Relaxed surfaces of Sc2S3 (C2/m)

Miller indices refer to the conventional cell with roughly a = 19.1 Å, b = 3.7 Å, c = 24.6 Å, beta = 92.8°. A slab's termination, or an adsorbate's site, needn't be the most stable one. Unless it was free, the lattice is the bulk crystal's, which may come from another functional.

A (20-1) slab (48 S and 32 Sc atoms), relaxed in r2SCAN with the first 50 atoms held:
80
Lattice="3.6811 0 0 1.8406 25.9157 0 0 0 34.4841" pbc="T T F"
S 1.841 15.027 12.104
Sc 1.841 22.99 12.159
S 3.681 4.984 12.324
Sc 3.681 13.316 12.499
S 3.681 21.25 12.706
Sc 1.841 3.3 12.867
S 1.841 11.407 13.063
Sc 1.841 19.514 13.259
S 3.681 1.564 13.42
Sc 3.681 9.498 13.627
S 3.681 17.83 13.802
S 1.841 7.787 14.022
Sc 3.681 25.74 13.967
S 1.841 24.051 14.508
Sc 3.681 6.038 14.666
S 3.681 13.744 15.054
S 1.841 4.383 15.221
Sc 1.841 12.011 15.701
S 1.841 20.001 15.79
S 3.681 10.33 15.943
Sc 3.681 18.309 16.334
S 1.841 0.328 16.492
S 1.841 16.567 16.876
Sc 1.841 24.554 17.037
S 3.681 6.58 17.177
Sc 3.681 14.806 17.371
S 3.681 22.814 17.584
Sc 1.841 4.906 17.797
S 1.841 13.133 17.992
Sc 1.841 21.074 18.131
S 3.681 3.146 18.292
S 3.681 19.384 18.676
Sc 1.841 1.403 18.834
S 1.841 9.382 19.226
S 1.841 25.627 19.378
Sc 3.681 7.701 19.467
S 3.681 15.329 19.947
S 1.841 5.968 20.114
Sc 1.841 13.674 20.502
S 1.841 21.577 20.661
S 3.681 11.926 21.146
Sc 3.681 19.888 21.202
S 1.841 1.883 21.366
Sc 1.841 10.214 21.541
S 1.841 18.148 21.748
Sc 3.681 0.199 21.91
S 3.681 8.305 22.105
Sc 3.681 16.412 22.301
S 3.681 24.378 22.462
Sc 1.841 6.397 22.669
S 3.681 3.26 7.441
Sc 1.841 1.748 8.144
S 1.841 9.517 8.147
S 1.841 25.777 8.257
Sc 3.681 8.038 8.924
S 1.841 6.162 9.129
Sc 3.681 24.168 9.264
S 1.841 22.555 9.628
Sc 3.681 4.444 9.699
S 3.681 12.475 10.158
Sc 1.841 10.782 10.344
S 1.841 2.745 10.377
S 1.841 18.339 10.919
S 3.681 9.07 11.121
Sc 3.681 16.849 11.592
S 3.681 24.734 11.646
S 1.841 14.674 22.811
Sc 1.841 22.546 22.883
S 3.681 4.708 23.176
S 3.681 21.033 23.538
Sc 1.841 2.86 23.582
S 1.841 10.682 24.051
S 3.681 1.366 24.256
Sc 3.681 8.96 24.827
S 3.681 16.83 24.835
S 1.841 7.27 25.002
Sc 1.841 15.212 25.199
S 3.681 13.59 26.172
Sc 1.841 11.694 26.27
S 3.681 10.198 27.029

A (10-1) slab (48 S and 32 Sc atoms), relaxed in r2SCAN:
80
Lattice="3.6811 0 0 0 30.3937 0 0 0 33.0478" pbc="T T F"
S 0 11.442 7.188
S 0 7.972 7.43
S 0 14.909 7.428
Sc 1.841 9.628 7.638
Sc 1.841 13.262 7.708
S 1.841 5.762 9.881
Sc 0 7.581 9.937
Sc 0 15.374 9.899
S 1.841 2.282 9.983
S 1.841 9.392 10.078
S 1.841 13.498 10.138
Sc 0 3.931 10.199
S 1.841 17.051 10.183
S 0 0.048 12.469
Sc 1.841 1.861 12.5
S 0 3.669 12.624
S 0 7.843 12.594
Sc 1.841 9.58 12.643
S 0 11.454 12.607
Sc 1.841 17.186 12.646
S 0 26.979 12.631
Sc 1.841 13.205 12.717
S 0 15.202 12.657
S 0 18.947 12.7
S 0 22.433 12.725
Sc 1.841 28.625 12.885
Sc 1.841 20.808 12.961
S 1.841 2.115 15.149
Sc 0 3.882 15.146
Sc 0 26.548 15.116
S 1.841 5.72 15.169
Sc 0 7.53 15.237
S 1.841 9.311 15.177
S 1.841 13.385 15.156
S 1.841 16.921 15.246
S 1.841 24.716 15.19
Sc 0 15.076 15.349
Sc 0 22.901 15.255
S 1.841 28.34 15.313
S 1.841 21.106 15.378
S 0 3.636 17.67
Sc 1.841 9.666 17.698
S 0 26.796 17.735
Sc 1.841 1.841 17.793
S 0 7.821 17.802
Sc 1.841 17.212 17.811
S 0 0.026 17.858
S 0 11.357 17.892
S 0 15.432 17.871
S 0 19.023 17.879
Sc 1.841 20.86 17.902
S 0 22.627 17.899
Sc 1.841 28.588 17.932
Sc 0 3.934 20.087
Sc 0 26.511 20.163
S 1.841 2.309 20.323
S 1.841 5.795 20.348
Sc 0 11.537 20.331
Sc 0 7.556 20.402
S 1.841 9.54 20.391
S 1.841 13.288 20.441
Sc 0 15.163 20.405
S 1.841 21.073 20.424
S 1.841 28.157 20.417
S 1.841 16.9 20.454
Sc 0 22.882 20.547
S 1.841 24.694 20.578
Sc 1.841 20.811 22.849
S 0 7.691 22.865
S 0 11.244 22.91
S 0 15.351 22.97
Sc 1.841 9.369 23.149
Sc 1.841 17.161 23.111
S 0 22.46 23.065
S 0 18.98 23.167
Sc 0 11.48 25.34
Sc 0 15.115 25.409
S 1.841 9.833 25.62
S 1.841 16.771 25.618
S 1.841 13.3 25.86

A (20-3) slab (48 S and 32 Sc atoms), relaxed in r2SCAN with the first 45 atoms held:
80
Lattice="3.6811 0 0 1.8406 36.8604 0 0 0 30.7321" pbc="T T F"
Sc 1.841 28.968 11.833
S 1.841 17.212 12.062
S 3.681 30.752 12.203
S 3.681 7.682 12.477
Sc 1.841 32.536 12.581
Sc 1.841 9.396 12.806
S 1.841 21.085 12.827
S 3.681 34.273 12.938
S 3.681 11.235 13.103
Sc 3.681 22.848 13.107
S 1.841 24.625 13.54
Sc 1.841 12.921 13.598
S 1.841 1.571 13.807
Sc 3.681 26.409 13.922
S 3.681 14.861 14.043
Sc 3.681 3.312 14.163
S 1.841 28.15 14.278
S 1.841 5.096 14.546
Sc 1.841 16.801 14.488
Sc 3.681 6.873 14.979
S 3.681 18.486 14.983
S 1.841 32.308 15.148
S 1.841 8.636 15.259
Sc 1.841 20.326 15.28
Sc 3.681 34.045 15.505
S 3.681 22.04 15.608
S 1.841 35.83 15.882
S 1.841 12.509 16.024
Sc 1.841 0.754 16.252
S 3.681 26.197 16.49
S 3.681 2.487 16.605
Sc 3.681 14.093 16.638
Sc 1.841 27.936 16.844
S 1.841 15.92 16.925
S 3.681 29.721 17.222
S 3.681 6.662 17.518
Sc 1.841 31.506 17.599
Sc 1.841 8.489 17.805
S 1.841 20.095 17.838
S 3.681 33.245 17.953
Sc 3.681 21.829 18.191
S 3.681 10.073 18.419
S 1.841 23.612 18.561
S 1.841 0.543 18.835
Sc 3.681 25.397 18.938
S 3.681 8.868 7.417
S 3.681 12.326 7.9
Sc 1.841 10.455 7.951
S 1.841 2.742 8.769
Sc 1.841 14.029 8.766
S 3.681 15.695 8.848
Sc 3.681 4.31 9.328
S 1.841 6.173 9.379
Sc 3.681 7.948 9.79
S 1.841 33.407 10.125
S 1.841 9.689 10.277
Sc 3.681 34.989 10.618
S 3.681 0.013 10.689
Sc 1.841 1.783 11.139
S 1.841 13.771 11.183
Sc 3.681 15.657 11.384
S 3.681 27.353 11.425
S 3.681 3.53 11.636
Sc 3.681 2.176 19.005
S 3.681 13.96 19.146
S 1.841 27.01 19.344
Sc 1.841 15.73 19.547
S 1.841 3.993 19.581
Sc 3.681 5.706 19.96
S 3.681 17.495 20.057
Sc 1.841 19.367 20.155
S 1.841 7.686 20.344
S 3.681 20.959 20.642
Sc 3.681 9.673 20.901
S 1.841 11.354 21.43
Sc 3.681 13.245 21.466
S 1.841 14.803 21.982
S 3.681 5.396 22.421
Sc 1.841 7.103 22.788
S 3.681 8.746 23.261

A (40-1) slab (72 S and 48 Sc atoms), relaxed in r2SCAN with the first 44 atoms held:
120
Lattice="3.6811 0 0 1.8406 49.5616 0 0 0 28.8876" pbc="T T F"
S 3.681 42.571 11.733
S 1.841 14.636 11.981
S 1.841 36.121 12.178
S 3.681 8.045 12.375
S 3.681 29.671 12.623
S 1.841 1.773 12.843
S 1.841 23.426 13.064
Sc 3.681 34.347 13.081
Sc 1.841 6.513 13.291
S 1.841 45.068 13.292
S 3.681 17.152 13.503
Sc 1.841 28.115 13.465
Sc 3.681 0.211 13.687
S 3.681 38.783 13.71
S 1.841 32.737 13.782
S 1.841 11.174 13.878
Sc 3.681 21.864 13.905
S 3.681 4.872 14.098
Sc 3.681 43.504 14.135
S 3.681 26.509 14.325
Sc 3.681 9.565 14.423
Sc 1.841 15.627 14.351
S 3.681 48.162 14.542
Sc 3.681 31.135 14.734
Sc 1.841 37.197 14.662
S 1.841 20.253 14.76
Sc 1.841 3.258 14.949
S 1.841 41.89 14.986
Sc 1.841 24.897 15.18
S 3.681 35.588 15.206
S 3.681 14.025 15.303
S 1.841 7.979 15.375
Sc 1.841 46.55 15.398
Sc 3.681 18.647 15.62
S 1.841 29.609 15.581
S 3.681 1.693 15.793
Sc 3.681 40.249 15.794
Sc 1.841 12.414 16.004
S 3.681 23.336 16.02
S 3.681 44.989 16.242
S 1.841 17.09 16.461
S 1.841 38.717 16.709
S 3.681 10.64 16.906
S 3.681 32.126 17.104
S 1.841 11.729 7.637
S 1.841 33.341 7.687
S 3.681 5.412 7.924
S 3.681 27.111 8.143
S 3.681 48.764 8.342
Sc 3.681 10.421 8.625
S 1.841 20.868 8.583
Sc 3.681 32.004 8.728
S 1.841 42.471 8.767
Sc 1.841 4.129 8.931
S 3.681 14.788 8.957
S 1.841 8.543 9.06
Sc 1.841 25.723 9.111
S 3.681 36.584 9.093
S 1.841 30.26 9.273
Sc 1.841 47.451 9.315
S 3.681 2.301 9.484
Sc 3.681 19.467 9.554
Sc 1.841 34.944 9.593
Sc 1.841 13.216 9.732
S 3.681 24.002 9.68
Sc 3.681 41.168 9.759
Sc 3.681 7.029 9.934
S 3.681 45.631 9.865
Sc 3.681 28.631 10.144
S 1.841 17.786 10.166
Sc 1.841 0.784 10.382
S 1.841 39.422 10.482
Sc 1.841 22.375 10.584
S 3.681 11.696 10.677
S 3.681 33.454 10.712
Sc 1.841 44.103 10.774
S 1.841 5.471 10.946
Sc 3.681 16.111 11.039
S 1.841 27.136 11.124
Sc 3.681 37.829 11.201
S 1.841 48.771 11.351
S 3.681 20.891 11.565
S 1.841 4.233 17.293
S 1.841 25.806 17.544
S 1.841 47.607 17.718
Sc 1.841 8.938 17.798
S 3.681 19.606 17.983
Sc 1.841 30.427 17.999
S 3.681 41.424 18.135
Sc 3.681 2.741 18.239
S 1.841 13.292 18.402
Sc 3.681 24.257 18.492
S 3.681 7.334 18.596
Sc 1.841 36.961 18.609
Sc 3.681 46.12 18.664
S 3.681 28.85 18.79
Sc 1.841 18.048 18.916
S 1.841 1.155 19.203
Sc 1.841 40.029 19.22
Sc 1.841 5.641 19.29
S 1.841 22.725 19.429
Sc 3.681 33.036 19.396
Sc 3.681 11.769 19.482
S 1.841 34.817 19.475
Sc 1.841 27.148 19.554
S 1.841 44.524 19.62
S 3.681 38.217 19.744
S 3.681 16.479 19.827
Sc 1.841 48.989 19.755
S 1.841 10.134 19.969
Sc 3.681 20.936 20.012
S 1.841 31.603 20.22
Sc 3.681 42.835 20.17
S 3.681 4.288 20.266
Sc 1.841 14.695 20.385
S 3.681 25.837 20.541
S 3.681 47.6 20.707
S 1.841 19.598 20.975
S 1.841 41.463 21.206
S 3.681 13.38 21.423
